Relaxed point defects in MgB2N2 (R-3m)

Each is one defect in a periodic cell, named by the atoms that it adds and removes. Nearby atoms may have rearranged, and its site needn't be the most stable one. Unless it was free, the lattice is the bulk crystal's, which may come from another functional.

One N vacancy (B48Mg24N47, net moment 1 μB), relaxed in r2SCAN:
119
Lattice="-2.6567 7.6694 5.9021 7.9702 1.5339 -5.9021 -14.6121 -9.9702 -5.9021" pbc="T T T"
N -7.96 -7.675 -10.287
B -6.631 -6.92 -9.669
B -9.304 -6.899 -7.997
B -7.976 -4.579 -7.997
B -5.293 -4.575 -8.001
B -2.656 -4.602 -7.999
B 1.354 -2.319 -8
N -10.625 -6.137 -7.378
N -7.974 -6.098 -7.378
N -6.646 -3.821 -7.376
N -3.987 -3.834 -7.381
N 2.659 -1.535 -7.379
Mg -1.353 -0.757 -5.966
Mg -13.286 -7.669 -5.894
Mg -10.621 -7.672 -5.901
Mg -9.293 -5.373 -5.901
Mg -6.644 -5.369 -5.896
Mg -10.628 -3.066 -5.894
Mg -7.972 -3.065 -5.902
Mg -5.317 -3.066 -5.906
Mg -2.661 -3.073 -5.896
Mg -6.645 -0.766 -5.902
Mg -3.985 -0.764 -5.896
Mg 1.32 -0.762 -5.882
Mg 7.966 1.536 -5.896
N -11.954 -6.902 -4.435
N -10.626 -4.603 -4.435
N -7.97 -4.599 -4.428
N -5.313 -4.6 -4.43
N -9.298 -2.296 -4.41
N -6.643 -2.3 -4.423
N -3.986 -2.302 -4.43
N -1.329 -2.294 -4.439
N -7.975 -0.003 -4.41
N -5.316 -0.001 -4.428
N -2.656 0.003 -4.43
N -0.012 0.007 -4.437
N 2.651 0.001 -4.435
N 1.322 2.298 -4.439
N 3.986 2.299 -4.43
B -13.286 -6.125 -3.818
B -10.623 -6.138 -3.819
B -11.966 -3.838 -3.818
B -9.298 -3.839 -3.812
B -6.64 -3.838 -3.815
B -10.606 -1.534 -3.767
B -7.991 -1.522 -3.806
B -5.31 -1.534 -3.815
B -2.652 -1.528 -3.818
B -0.012 -1.525 -3.82
B -6.638 0.768 -3.812
B -3.974 0.772 -3.82
B -1.334 0.77 -3.821
B 1.315 0.773 -3.82
B 3.978 0.763 -3.813
B -0.002 3.061 -3.818
B 2.657 3.066 -3.814
B 5.318 3.065 -3.803
B -11.968 -3.866 -2.099
B -9.318 -3.854 -2.099
B -14.618 -3.832 -2.092
B -10.719 -1.651 -2.05
B -7.84 -1.609 -2.106
B -13.307 -1.54 -2.095
B -5.285 -1.547 -2.098
B -2.652 -1.532 -2.094
B -6.635 0.793 -2.099
B -3.981 0.768 -2.096
B -1.333 0.77 -2.093
B 1.317 0.769 -2.093
B -9.243 0.906 -2.05
B -2.655 3.063 -2.096
B 0.001 3.062 -2.094
B 2.652 3.063 -2.093
B 1.336 5.364 -2.093
B 3.987 5.374 -2.093
N -13.297 -3.071 -1.474
N -10.672 -3.134 -1.484
N -7.966 -3.056 -1.48
N -11.99 -0.783 -1.476
N -6.649 -0.777 -1.48
N -3.985 -0.769 -1.476
N -1.333 -0.762 -1.472
N -5.31 1.531 -1.477
N -2.656 1.533 -1.47
N -0.007 1.536 -1.472
N 2.641 1.533 -1.474
N -7.935 1.606 -1.484
N -3.981 3.833 -1.477
N -1.327 3.835 -1.476
N 1.329 3.833 -1.476
N 2.658 6.136 -1.476
N 5.307 6.15 -1.474
Mg -10.589 -0.022 -0.12
Mg -7.991 0.016 -0.064
Mg -5.318 -0.001 -0.001
Mg -2.655 -0.003 0.015
Mg -6.639 2.308 0.006
Mg -3.982 2.299 -0.001
Mg -1.325 2.301 0.015
Mg -2.658 4.606 -0.001
Mg 0.001 4.603 -0.001
Mg 2.66 4.599 -0.005
Mg 1.328 6.901 -0.001
N -11.946 0.761 1.462
N -9.301 0.765 1.473
N -5.311 3.066 1.472
N -2.655 3.068 1.472
N 0.001 3.073 1.478
N -1.333 5.373 1.467
N 1.324 5.371 1.46
N 2.653 7.666 1.478
B -10.626 1.521 2.082
B -6.642 3.835 2.09
B -3.983 3.835 2.088
B -1.328 3.843 2.089
B -0.007 6.139 2.087
B -2.664 6.144 3.809
N -1.339 6.908 4.427
